Relaxed crystal structures

BaYCuSe3 (Cmcm), relaxed in r2SCAN:
{"group": "Cmcm", "cell": {"a": 4.168, "b": 14.025, "c": 10.651}, "sites": [["Ba", "4c", 0, 0.2535, 0.25], ["Y", "4a", 0, 0, 0], ["Cu", "4c", 0, 0.5319, 0.25], ["Se", "4c", 0, 0.9319, 0.25], ["Se", "8f", 0, 0.3663, 0.5627]]}

SrCuScSe3 (Cmcm), relaxed in r2SCAN:
{"group": "Cmcm", "cell": {"a": 3.986, "b": 13.435, "c": 10.187}, "sites": [["Sr", "4c", 0, 0.2484, 0.25], ["Sc", "4a", 0, 0, 0], ["Cu", "4c", 0, 0.5297, 0.25], ["Se", "4c", 0, 0.9249, 0.25], ["Se", "8f", 0, 0.3659, 0.5572]]}

KCuScSe3 (Cmcm), relaxed in r2SCAN:
{"group": "Cmcm", "cell": {"a": 3.843, "b": 15.029, "c": 10.156}, "sites": [["K", "4c", 0, 0.2501, 0.25], ["Sc", "4a", 0, 0, 0], ["Cu", "4c", 0, 0.5289, 0.25], ["Se", "4c", 0, 0.9306, 0.25], ["Se", "8f", 0, 0.3793, 0.5589]]}

LiCuGaSe3 (Cc), relaxed in r2SCAN:
{"group": "Cc", "cell": {"a": 6.88, "b": 12.178, "c": 6.706, "beta": 108.27}, "sites": [["Cu", "4a", 0.375, 0.2488, 0.625], ["Li", "4a", 0.3775, 0.4174, 0.11], ["Ga", "4a", 0.3604, 0.085, 0.1126], ["Se", "4a", -0.0102, 0.4174, -0.0036], ["Se", "4a", -0.0005, 0.0931, -0.0006], ["Se", "4a", 0.5102, 0.2426, -0.0034]]}

CuZnGaSe3 (Cc), relaxed in r2SCAN:
{"group": "Cc", "cell": {"a": 6.878, "b": 11.908, "c": 6.877, "beta": 109.32}, "sites": [["Cu", "4a", 0.375, 0.2483, 0.625], ["Zn", "4a", 0.3877, 0.4133, 0.1227], ["Ga", "4a", 0.3752, 0.0861, 0.1137], ["Se", "4a", 0.0012, 0.4156, -0.0058], ["Se", "4a", 0.0026, 0.0864, 0.0012], ["Se", "4a", 0.5067, 0.2473, -0.007]]}

CuZnBeSe3 (Cc), relaxed in r2SCAN:
{"group": "Cc", "cell": {"a": 6.652, "b": 11.584, "c": 6.632, "beta": 110.71}, "sites": [["Cu", "4a", 0.375, 0.2463, 0.625], ["Zn", "4a", 0.3749, 0.4156, 0.1202], ["Be", "4a", 0.3749, 0.0789, 0.124], ["Se", "4a", -0.0143, 0.4245, -0.0146], ["Se", "4a", 0.0189, 0.0874, 0.0094], ["Se", "4a", 0.4961, 0.2368, 0.0054]]}

KCuCrSe3 (Cmcm), relaxed in PBE:
{"group": "Cmcm", "cell": {"a": 3.739, "b": 15.073, "c": 9.834}, "sites": [["K", "4c", 0, 0.2444, 0.25], ["Cr", "4a", 0, 0, 0], ["Cu", "4c", 0, 0.5337, 0.25], ["Se", "4c", 0, 0.9329, 0.25], ["Se", "8f", 0, 0.3874, -0.0419]]}

KCuTiSe3 (Cmcm), relaxed in r2SCAN:
{"group": "Cmcm", "cell": {"a": 3.748, "b": 14.716, "c": 9.926}, "sites": [["K", "4c", 0, 0.2498, 0.25], ["Ti", "4a", 0, 0, 0], ["Cu", "4c", 0, 0.5353, 0.25], ["Se", "4c", 0, 0.9347, 0.25], ["Se", "8f", 0, 0.3813, 0.5467]]}

NaCuTiSe3 (Cmcm), relaxed in r2SCAN:
{"group": "Cmcm", "cell": {"a": 3.685, "b": 13.54, "c": 9.901}, "sites": [["Na", "4c", 0, 0.243, 0.25], ["Ti", "4a", 0, 0, 0], ["Cu", "4c", 0, 0.5336, 0.25], ["Se", "4c", 0, 0.9219, 0.25], ["Se", "8f", 0, 0.3709, 0.551]]}

KCuVSe3 (Cmcm), relaxed in r2SCAN:
{"group": "Cmcm", "cell": {"a": 3.755, "b": 14.883, "c": 9.759}, "sites": [["K", "4c", 0, 0.2462, 0.25], ["V", "4a", 0, 0, 0], ["Cu", "4c", 0, 0.5294, 0.25], ["Se", "4c", 0, 0.9307, 0.25], ["Se", "8f", 0, 0.3851, 0.5487]]}

CsCuCrSe3 (Cmcm), relaxed in PBE:
{"group": "Cmcm", "cell": {"a": 3.788, "b": 16.373, "c": 9.905}, "sites": [["Cs", "4c", 0, 0.2463, 0.25], ["Cr", "4a", 0, 0, 0], ["Cu", "4c", 0, 0.5311, 0.25], ["Se", "4c", 0, 0.9399, 0.25], ["Se", "8f", 0, 0.3973, 0.5417]]}

KCuTiSe3 (Cmc21), relaxed in r2SCAN:
{"group": "Cmc2_1", "cell": {"a": 3.731, "b": 14.655, "c": 10.384}, "sites": [["K", "4a", 0, 0.2438, 0.25], ["Ti", "4a", 0, 0.99, 0.0411], ["Cu", "4a", 0, 0.532, 0.2534], ["Se", "4a", 0, 0.9278, 0.2542], ["Se", "4a", 0, 0.3876, 0.5556], ["Se", "4a", 0, 0.3839, 0.9512]]}
